Relaxed crystal structures

SrCaFeNbO6 (F-43m), relaxed in r2SCAN+U:
{"group": "F-43m", "cell": {"a": 7.909}, "sites": [["Sr", "4a", 0, 0, 0], ["Ca", "4b", 0.5, 0.5, 0.5], ["Fe", "4c", 0.25, 0.25, 0.25], ["Nb", "4d", 0.75, 0.75, 0.75], ["O", "24g", 0.5013, 0.25, 0.25]]}

SrFeO4 (Pnma), relaxed in r2SCAN+U:
{"group": "Pnma", "cell": {"a": 8.574, "b": 5.426, "c": 7.045}, "sites": [["Sr", "4c", 0.1804, 0.25, 0.1577], ["Fe", "4c", 0.0621, 0.25, 0.6862], ["O", "4c", 0.8894, 0.25, 0.593], ["O", "4c", 0.2026, 0.25, 0.5302], ["O", "8d", 0.081, 0.0044, 0.822]]}

SrFe5NbO11 (P63mc), relaxed in r2SCAN+U:
{"group": "P6_3mc", "cell": {"a": 5.863, "c": 13.717}, "sites": [["Sr", "2b", "1/3", "2/3", 0.25], ["Fe", "6c", 0.4993, 0.5007, 0.0208], ["Fe", "2a", 0, 0, 0.1564], ["Nb", "2a", 0, 0, 0.3713], ["Fe", "2b", "1/3", "2/3", 0.7919], ["O", "6c", 0.1727, 0.8273, 0.0979], ["O", "6c", 0.1691, 0.8309, 0.4313], ["O", "6c", 0.1512, 0.8488, 0.7665], ["O", "2b", "1/3", "2/3", 0.5908], ["O", "2b", "1/3", "2/3", 0.934]]}

Fe9NbO16 (P3m1), relaxed in r2SCAN+U:
{"group": "P3m1", "cell": {"a": 5.929, "c": 9.408}, "sites": [["Fe", "3d", 0.1594, 0.8406, 0.635], ["Fe", "3d", 0.8345, 0.1655, 0.1225], ["Nb", "1b", "1/3", "2/3", 0.3395], ["Fe", "1c", "2/3", "1/3", 0.8316], ["Fe", "1b", "1/3", "2/3", 0.9415], ["Fe", "1c", "2/3", "1/3", 0.447], ["O", "1a", 0, 0, 0.0264], ["O", "1a", 0, 0, 0.5237], ["O", "1b", "1/3", "2/3", 0.7424], ["O", "1c", "2/3", "1/3", 0.2433], ["O", "3d", 0.1736, 0.8264, 0.239], ["O", "3d", 0.8282, 0.1718, 0.7352], ["O", "3d", 0.5118, 0.4882, 0.0001], ["O", "3d", 0.4855, 0.5145, 0.4934]]}

Fe9NbO16 (P3m1), relaxed in r2SCANh:
{"group": "P3m1", "cell": {"a": 5.893, "c": 9.381}, "sites": [["Fe", "3d", 0.1592, 0.8408, 0.635], ["Fe", "3d", 0.8345, 0.1655, 0.1216], ["Nb", "1b", "1/3", "2/3", 0.3395], ["Fe", "1c", "2/3", "1/3", 0.8303], ["Fe", "1b", "1/3", "2/3", 0.9407], ["Fe", "1c", "2/3", "1/3", 0.4452], ["O", "1a", 0, 0, 0.0258], ["O", "1a", 0, 0, 0.5236], ["O", "1b", "1/3", "2/3", 0.7423], ["O", "1c", "2/3", "1/3", 0.243], ["O", "3d", 0.1733, 0.8267, 0.2389], ["O", "3d", 0.8283, 0.1717, 0.7356], ["O", "3d", 0.5115, 0.4885, 0.0001], ["O", "3d", 0.4859, 0.5141, 0.4937]]}

Fe4NbO8 (Cc), relaxed in r2SCAN+U:
{"group": "Cc", "cell": {"a": 6.02, "b": 10.357, "c": 9.484, "beta": 90.64}, "sites": [["Fe", "4a", 0, 0.0832, 0], ["Fe", "4a", 0.0033, 0.4161, 0.501], ["Fe", "4a", 0.2515, 0.168, 0.6809], ["Fe", "4a", 0.2522, 0.3345, 0.0013], ["Nb", "4a", 0.2508, 0.165, 0.2884], ["O", "4a", 0.0158, 0.0862, 0.3856], ["O", "4a", 0.0363, 0.2416, 0.1292], ["O", "4a", 0.2517, 0.1683, 0.8923], ["O", "4a", 0.2532, 0.324, 0.3865], ["O", "4a", 0.2571, 0.0205, 0.1288], ["O", "4a", 0.2573, 0.4981, 0.591], ["O", "4a", 0.4751, 0.2409, 0.1308], ["O", "4a", 0.491, 0.0862, 0.3878]]}

Fe2O3 (R-3m), relaxed in r2SCAN+U:
{"group": "R-3m", "cell": {"a": 5.935, "c": 43.059}, "sites": [["Fe", "9e", 0.5, 0, 0], ["Fe", "18h", 0.1656, 0.8344, 0.108], ["Fe", "6c", 0, 0, 0.0393], ["Fe", "6c", 0, 0, 0.2648], ["Fe", "6c", 0, 0, 0.1801], ["Fe", "3b", 0, 0, 0.5], ["O", "18h", 0.1709, 0.8291, 0.0249], ["O", "18h", 0.839, 0.161, 0.0846], ["O", "18h", 0.4922, 0.5078, 0.1389], ["O", "6c", 0, 0, 0.3074], ["O", "6c", 0, 0, 0.4221], ["O", "6c", 0, 0, 0.136]]}

Fe11O16 (P1), relaxed in r2SCAN+U:
{"group": "P1", "cell": {"a": 5.961, "b": 5.983, "c": 10.349, "alpha": 73.67, "beta": 73.28, "gamma": 60.32}, "sites": [["Fe", "1a", 0, 0, 0], ["Fe", "1a", 0.0002, 0.5037, 0.9943], ["Fe", "1a", 0.0052, 0.0061, 0.4797], ["Fe", "1a", 0.2505, 0.7576, 0.7394], ["Fe", "1a", 0.4344, 0.9428, 0.1854], ["Fe", "1a", 0.5012, 0.5046, 0.9934], ["Fe", "1a", 0.5104, 0.4952, 0.4884], ["Fe", "1a", 0.5119, 0.004, 0.4862], ["Fe", "1a", 0.5643, 0.0675, 0.805], ["Fe", "1a", 0.7412, 0.2585, 0.2497], ["Fe", "1a", 0.9432, 0.4409, 0.6739], ["O", "1a", 0.0998, 0.1536, 0.1059], ["O", "1a", 0.1367, 0.6456, 0.0809], ["O", "1a", 0.1388, 0.1058, 0.6178], ["O", "1a", 0.1386, 0.6373, 0.6176], ["O", "1a", 0.3689, 0.3966, 0.8652], ["O", "1a", 0.3697, 0.8702, 0.8648], ["O", "1a", 0.3767, 0.863, 0.3892], ["O", "1a", 0.4106, 0.3527, 0.3795], ["O", "1a", 0.6107, 0.6362, 0.6177], ["O", "1a", 0.623, 0.1315, 0.6139], ["O", "1a", 0.6395, 0.1533, 0.1055], ["O", "1a", 0.6431, 0.6045, 0.1086], ["O", "1a", 0.8543, 0.9144, 0.3763], ["O", "1a", 0.8557, 0.3532, 0.3798], ["O", "1a", 0.8733, 0.3824, 0.8708], ["O", "1a", 0.895, 0.8705, 0.8646]]}

Fe2O3 (P-3m1), relaxed in r2SCAN+U:
{"group": "P-3m1", "cell": {"a": 5.925, "c": 14.227}, "sites": [["Fe", "3e", 0.5, 0, 0], ["Fe", "6i", 0.8278, 0.1722, 0.3242], ["Fe", "1b", 0, 0, 0.5], ["Fe", "2d", "1/3", "2/3", 0.1907], ["Fe", "2c", 0, 0, 0.1234], ["Fe", "2d", "1/3", "2/3", 0.4529], ["O", "2d", "1/3", "2/3", 0.9349], ["O", "6i", 0.1764, 0.8236, 0.0871], ["O", "6i", 0.4966, 0.5034, 0.2603], ["O", "2c", 0, 0, 0.2575], ["O", "6i", 0.156, 0.844, 0.4156], ["O", "2d", "1/3", "2/3", 0.5886]]}

Fe9NbO16 (Pc), relaxed in r2SCAN+U:
{"group": "Pc", "cell": {"a": 14.936, "b": 5.077, "c": 7.403, "beta": 105.12}, "sites": [["Nb", "2a", 0.991, 0.0053, 0.974], ["Fe", "2a", 0.0549, 0.4911, 0.2127], ["Fe", "2a", 0.2091, 0.5003, 0.5561], ["Fe", "2a", 0.2353, -0.0033, 0.7693], ["Fe", "2a", 0.3954, -0.0033, 0.1162], ["Fe", "2a", 0.4254, 0.5029, 0.3397], ["Fe", "2a", 0.5856, 0.5071, 0.6861], ["Fe", "2a", 0.6127, 0.0004, 0.9], ["Fe", "2a", 0.765, -0.0143, 0.2384], ["Fe", "2a", 0.8093, 0.5011, 0.4699], ["O", "2a", 0.0069, 0.8474, 0.2465], ["O", "2a", 0.0679, 0.3285, 0.4607], ["O", "2a", 0.1241, 0.8062, 0.6263], ["O", "2a", 0.1862, 0.3558, 0.8037], ["O", "2a", 0.2558, 0.8524, 0.0239], ["O", "2a", 0.3147, 0.3014, 0.1991], ["O", "2a", 0.3718, 0.8468, 0.3671], ["O", "2a", 0.4441, 0.3478, 0.586], ["O", "2a", 0.5028, 0.8026, 0.7559], ["O", "2a", 0.5607, 0.3521, 0.9296], ["O", "2a", 0.6303, 0.8519, 0.151], ["O", "2a", 0.6926, 0.3034, 0.3251], ["O", "2a", 0.7496, 0.8439, 0.4968], ["O", "2a", 0.8138, 0.3512, 0.7086], ["O", "2a", 0.8793, 0.8304, 0.8923], ["O", "2a", 0.9443, 0.3164, 0.065]]}

Fe9NbO16 (P21), relaxed in r2SCAN+U:
{"group": "P2_1", "cell": {"a": 8.403, "b": 8.433, "c": 8.437, "beta": 90.09}, "sites": [["Nb", "2a", 0.1272, 0.368, 0.6435], ["Fe", "2a", 0.9877, 0.998, 0.7466], ["Fe", "2a", 0.4921, 0.5214, 0.7619], ["Fe", "2a", 0.2637, 0.266, 0.0142], ["Fe", "2a", 0.7557, 0.2528, 0.4907], ["Fe", "2a", 0.6243, 0.1514, 0.8622], ["Fe", "2a", 0.8861, 0.1478, 0.1056], ["Fe", "2a", 0.3961, 0.3898, 0.3837], ["Fe", "2a", 0.362, 0.9055, 0.8784], ["Fe", "2a", 0.8558, 0.6225, 0.6371], ["O", "2a", 0.3923, 0.4037, 0.1426], ["O", "2a", 0.8922, 0.1164, 0.3603], ["O", "2a", 0.858, 0.8708, 0.6067], ["O", "2a", 0.3563, 0.6478, 0.8906], ["O", "2a", 0.1153, 0.1563, 0.1339], ["O", "2a", 0.6207, 0.3698, 0.3651], ["O", "2a", 0.3852, 0.133, 0.892], ["O", "2a", 0.8914, 0.3944, 0.6066], ["O", "2a", 0.1394, 0.3903, 0.8651], ["O", "2a", 0.6402, 0.1265, 0.6323], ["O", "2a", 0.1064, 0.1452, 0.6169], ["O", "2a", 0.6089, 0.3811, 0.8892], ["O", "2a", 0.8661, 0.1179, 0.8822], ["O", "2a", 0.3587, 0.4034, 0.6175], ["O", "2a", 0.1355, 0.879, 0.8589], ["O", "2a", 0.6335, 0.6465, 0.645]]}
